Relaxed surfaces of Ca3Pd2O6 (C2/c)

Miller indices refer to the conventional cell with roughly a = 9.2 Å, b = 9.3 Å, c = 6.5 Å, beta = 91.5°. A slab's termination, or an adsorbate's site, needn't be the most stable one. Unless it was free, the lattice is the bulk crystal's, which may come from another functional.

A (11-1) slab (18 Ca, 36 O and 12 Pd atoms), relaxed in r2SCAN:
66
Lattice="6.529 0 0 -0.2069 9.27 0 0 0 27.7885" pbc="T T F"
O 4.102 1.027 7.734
O 5.855 3.536 7.746
Ca 4.012 5.319 7.85
Ca 5.662 8.617 8.009
Ca 1.488 2.47 8.281
O 5.853 6.384 8.416
O 3.343 7.463 8.433
O 1.269 0.294 8.576
O 1.881 4.819 8.654
Pd 4.453 2.635 8.872
Pd 3.219 0.02 9.203
Pd -0.038 4.666 9.278
Pd 1.983 6.626 9.645
O 4.617 4.41 9.951
O 3.015 1.818 10.098
O 4.869 9.128 10.054
O 0.533 3.026 10.34
Ca 4.924 6.877 10.585
O 0.559 5.789 10.844
O 2.236 8.265 10.791
Ca 0.656 0.728 10.918
Ca 2.52 4.033 11.074
Ca 4.042 0.666 12.026
Ca 5.957 3.918 12.319
O 4 5.707 12.357
O 5.868 8.089 12.405
Ca 1.521 7.029 12.691
O 5.996 1.592 12.873
O 3.559 2.879 12.942
O 1.967 0.332 13.081
O 1.437 4.774 13.222
Pd 4.443 7.264 13.594
Pd 3.333 4.63 13.894
Pd -0.035 9.265 13.894
Pd 2.223 1.995 14.195
O 5.229 4.485 14.567
O 4.699 8.927 14.708
O 3.106 6.38 14.847
O 0.67 7.667 14.915
Ca 5.145 2.23 15.098
O 0.797 1.17 15.383
O 2.666 3.552 15.431
Ca 0.709 5.341 15.47
Ca 2.624 8.593 15.762
Ca 4.146 5.226 16.714
O 6.106 3.47 16.944
Ca 6.01 8.531 16.871
O 4.43 0.994 16.997
Ca 1.741 2.382 17.204
O 6.133 6.233 17.449
O 1.797 0.131 17.735
O 3.651 7.441 17.69
O 2.049 4.849 17.837
Pd 4.682 2.633 18.144
Pd 0.174 4.593 18.51
Pd 3.446 9.239 18.585
Pd 2.213 6.624 18.916
O 4.785 4.44 19.134
O 5.397 8.965 19.213
O 3.323 1.796 19.356
O 0.812 2.875 19.373
Ca 5.177 6.789 19.508
Ca 1.004 0.642 19.779
Ca 2.654 3.94 19.939
O 0.811 5.723 20.042
O 2.564 8.232 20.055
